Relaxed point defects in Nb3Ni2Si (Fd-3m)

Each is one defect in a periodic cell, named by the atoms that it adds and removes. Nearby atoms may have rearranged, and its site needn't be the most stable one. Unless it was free, the lattice is the bulk crystal's, which may come from another functional.

One Nb vacancy (Nb47Ni32Si16), relaxed in PBEsol:
95
Lattice="0 11.0855 0 -11.0855 0 0 0 0 11.0855" pbc="T T T"
Si -5.563 0.113 0.042
Si -11.062 5.537 0.002
Si -8.308 8.342 0.024
Ni -3.254 0.486 0.477
Ni -8.751 6.008 0.471
Ni -10.597 7.852 0.489
Nb -6.906 4.056 0.765
Nb -1.376 9.693 0.848
Nb -9.636 3.543 1.323
Ni -7.407 1.362 1.409
Nb -0.861 1.392 1.379
Nb -4.204 4.658 1.353
Nb -6.382 6.922 1.384
Nb -1.903 6.91 1.4
Nb -4.173 9.206 1.377
Nb -9.66 10.298 1.434
Nb -1.381 4.148 1.904
Nb -6.942 9.768 1.928
Ni -5.065 0.472 2.299
Ni -3.254 2.294 2.285
Ni -10.591 5.99 2.282
Ni -8.762 7.84 2.302
Si -5.563 2.729 2.658
Si -8.3 5.506 2.732
Si -2.764 0.003 2.768
Si -11.07 8.316 2.769
Ni -7.813 3.186 3.176
Ni -6.027 5.05 3.231
Ni -2.309 8.786 3.235
Ni -0.48 10.604 3.252
Nb -9.66 1.338 3.558
Nb -4.149 6.915 3.622
Nb -6.942 0.843 4.088
Nb -10.22 4.114 4.11
Nb -3.647 4.156 4.121
Nb -6.924 7.439 4.149
Nb -1.376 1.923 4.164
Nb -1.375 6.395 4.156
Nb -9.161 9.661 4.196
Nb -4.707 9.686 4.171
Nb -4.173 1.394 4.65
Nb -9.702 6.897 4.68
Ni -6.011 3.214 5.022
Ni -7.828 5.046 5.046
Ni -0.471 8.783 5.074
Ni -2.309 10.622 5.071
Si -11.07 0.003 5.541
Si -8.308 2.747 5.515
Si -5.539 5.535 5.538
Si -2.776 8.317 5.54
Ni -8.762 0.469 6.016
Ni -10.597 2.282 6.005
Ni -3.242 6.01 6.013
Ni -5.076 7.835 6.022
Nb -1.386 4.148 6.393
Nb -6.924 9.708 6.418
Nb -6.382 1.387 6.934
Nb -1.903 1.371 6.947
Nb -4.143 3.617 6.909
Nb -9.712 4.686 6.886
Nb -7.474 6.92 6.937
Nb -0.867 6.929 6.928
Nb -4.149 10.235 6.942
Nb -9.702 9.177 6.959
Nb -6.916 4.148 7.419
Nb -1.375 9.701 7.462
Ni -8.751 2.3 7.849
Ni -3.242 7.843 7.847
Ni -10.591 0.489 7.866
Ni -5.065 6.001 7.856
Si -11.062 2.769 8.319
Si -2.791 5.529 8.328
Si -5.539 8.318 8.321
Si -8.3 0.039 8.351
Ni -2.296 3.246 8.779
Ni -0.479 5.078 8.779
Ni -7.828 8.811 8.81
Ni -6.027 10.625 8.807
Nb -4.204 1.418 9.198
Nb -9.712 6.97 9.17
Nb -9.166 4.226 9.631
Nb -1.381 0.867 9.709
Nb -4.759 4.113 9.744
Nb -6.916 6.437 9.709
Nb -1.386 7.464 9.709
Nb -10.22 9.747 9.743
Nb -3.647 9.735 9.7
Nb -6.906 2.006 9.8
Nb -4.143 6.948 10.24
Nb -9.636 1.448 10.314
Ni -0.481 3.257 10.6
Ni -2.296 5.078 10.611
Ni -6.011 8.835 10.642
Ni -7.813 10.68 10.671
Si -2.813 2.777 11.08

One Ni vacancy (Nb48Ni31Si16), relaxed in PBEsol:
95
Lattice="0 11.0855 0 -11.0855 0 0 0 0 11.0855" pbc="T T T"
Si -5.557 0.015 0.015
Si -2.766 2.776 0.002
Si -11.071 5.528 0.015
Si -8.31 8.319 0.002
Ni -3.247 0.475 0.475
Ni -5.062 2.295 0.468
Ni -8.79 6.024 0.468
Ni -10.61 7.838 0.475
Nb -6.936 4.149 0.843
Nb -1.38 9.705 0.856
Nb -7.515 1.443 1.443
Nb -0.875 1.382 1.382
Nb -9.643 3.57 1.443
Nb -4.17 4.677 1.391
Nb -6.409 6.916 1.391
Nb -1.914 6.931 1.385
Nb -4.155 9.171 1.385
Nb -9.703 10.211 1.382
Nb -1.385 4.159 1.923
Nb -6.927 9.701 1.923
Ni -5.062 0.468 2.295
Ni -3.261 2.305 2.305
Ni -10.618 6.024 2.295
Ni -8.78 7.824 2.305
Si -2.766 0.002 2.776
Si -5.607 2.772 2.772
Si -8.313 5.479 2.772
Si -11.083 8.319 2.776
Ni -2.294 8.792 3.247
Ni -6.019 5.067 3.25
Ni -0.451 10.635 3.252
Nb -9.643 1.443 3.57
Nb -4.151 6.935 3.618
Nb -6.936 0.843 4.149
Nb -10.242 4.149 4.149
Nb -1.385 1.923 4.159
Nb -3.649 4.151 4.151
Nb -1.378 6.401 4.164
Nb -6.934 7.436 4.151
Nb -9.162 9.701 4.159
Nb -4.684 9.707 4.164
Nb -4.17 1.391 4.677
Nb -9.694 6.916 4.677
Ni -6.019 3.25 5.067
Ni -7.835 5.067 5.067
Ni -0.464 8.791 5.071
Ni -2.295 10.622 5.071
Si -11.071 0.015 5.528
Si -8.313 2.772 5.479
Si -5.543 5.542 5.542
Si -2.771 8.315 5.543
Ni -8.79 0.468 6.024
Ni -10.618 2.295 6.024
Ni -3.245 6.01 6.01
Ni -5.076 7.84 6.01
Nb -1.378 4.164 6.401
Nb -6.922 9.707 6.401
Nb -6.409 1.391 6.916
Nb -1.914 1.385 6.931
Nb -4.151 3.618 6.935
Nb -9.694 4.677 6.916
Nb -7.467 6.935 6.935
Nb -0.857 6.931 6.931
Nb -9.7 9.171 6.931
Nb -4.155 10.228 6.931
Nb -6.934 4.151 7.436
Nb -1.384 9.701 7.455
Ni -10.61 0.475 7.838
Ni -8.78 2.305 7.824
Ni -5.076 6.01 7.84
Ni -3.245 7.84 7.84
Si -8.31 0.002 8.319
Si -11.083 2.776 8.319
Si -2.771 5.543 8.315
Si -5.543 8.315 8.315
Ni -2.294 3.247 8.792
Ni -0.464 5.071 8.791
Ni -7.839 8.792 8.792
Ni -6.014 10.622 8.791
Nb -4.155 1.385 9.171
Nb -9.7 6.931 9.171
Nb -1.38 0.856 9.705
Nb -6.927 1.923 9.701
Nb -9.162 4.159 9.701
Nb -4.684 4.164 9.707
Nb -6.922 6.401 9.707
Nb -1.384 7.455 9.701
Nb -10.229 9.705 9.705
Nb -3.63 9.701 9.701
Nb -9.703 1.382 10.211
Nb -4.155 6.931 10.228
Ni -0.451 3.252 10.635
Ni -2.295 5.071 10.622
Ni -6.014 8.791 10.622
Ni -7.833 10.635 10.635

One Si vacancy (Nb48Ni32Si15), relaxed in PBEsol:
95
Lattice="0 11.0855 0 -11.0855 0 0 0 0 11.0855" pbc="T T T"
Si -5.543 0 0
Si -2.779 2.779 0
Si 0 5.543 0
Si -8.307 8.307 0
Ni -3.246 0.477 0.477
Ni -5.067 2.299 0.465
Ni -8.786 6.018 0.465
Ni -10.609 7.84 0.477
Nb -6.937 4.149 0.845
Nb -1.388 9.698 0.863
Nb -7.465 1.378 1.378
Nb -0.863 1.388 1.388
Nb -9.707 3.62 1.378
Nb -4.165 4.697 1.4
Nb -6.388 6.92 1.4
Nb -1.923 6.924 1.398
Nb -4.162 9.163 1.398
Nb -9.698 10.223 1.388
Nb -1.398 4.162 1.923
Nb -6.924 9.688 1.923
Ni -5.067 0.465 2.299
Ni -3.251 2.311 2.311
Ni -10.621 6.018 2.299
Ni -8.774 7.834 2.311
Si -2.779 0 2.779
Si -5.561 2.756 2.756
Si -8.329 5.525 2.756
Si 0 8.307 2.779
Ni -7.849 3.236 3.236
Ni -0.477 10.609 3.246
Ni -6.021 5.064 3.274
Ni -2.311 8.774 3.251
Nb -9.707 1.378 3.62
Nb -4.177 6.909 3.718
Nb -6.937 0.845 4.149
Nb -10.241 4.149 4.149
Nb -1.398 1.923 4.162
Nb -3.718 4.177 4.177
Nb -1.4 6.388 4.165
Nb -6.909 7.367 4.177
Nb -9.163 9.688 4.162
Nb -4.697 9.686 4.165
Nb -4.165 1.4 4.697
Nb -9.686 6.92 4.697
Ni -6.021 3.274 5.064
Ni -7.811 5.064 5.064
Ni -0.465 8.786 5.067
Ni -2.299 10.621 5.067
Si 0 0 5.543
Si -8.329 2.756 5.525
Si -2.756 8.329 5.561
Ni -8.786 0.465 6.018
Ni -10.621 2.299 6.018
Ni -3.274 6.021 6.021
Ni -5.064 7.811 6.021
Nb -1.4 4.165 6.388
Nb -6.92 9.686 6.388
Nb -6.388 1.4 6.92
Nb -1.923 1.398 6.924
Nb -4.177 3.718 6.909
Nb -9.686 4.697 6.92
Nb -7.367 6.909 6.909
Nb -0.845 6.937 6.937
Nb -9.688 9.163 6.924
Nb -4.149 10.241 6.937
Nb -6.909 4.177 7.367
Nb -1.378 9.707 7.465
Ni -10.609 0.477 7.84
Ni -8.774 2.311 7.834
Ni -5.064 6.021 7.811
Ni -3.236 7.849 7.849
Si -8.307 0 8.307
Si 0 2.779 8.307
Si -2.756 5.561 8.329
Si -5.525 8.329 8.329
Ni -2.311 3.251 8.774
Ni -0.465 5.067 8.786
Ni -7.834 8.774 8.774
Ni -6.018 10.621 8.786
Nb -4.162 1.398 9.163
Nb -9.688 6.924 9.163
Nb -1.388 0.863 9.698
Nb -6.924 1.923 9.688
Nb -9.163 4.162 9.688
Nb -4.697 4.165 9.686
Nb -6.92 6.388 9.686
Nb -1.378 7.465 9.707
Nb -10.223 9.698 9.698
Nb -3.62 9.707 9.707
Nb -9.698 1.388 10.223
Nb -4.149 6.937 10.241
Ni -0.477 3.246 10.609
Ni -2.299 5.067 10.621
Ni -6.018 8.786 10.621
Ni -7.84 10.609 10.609
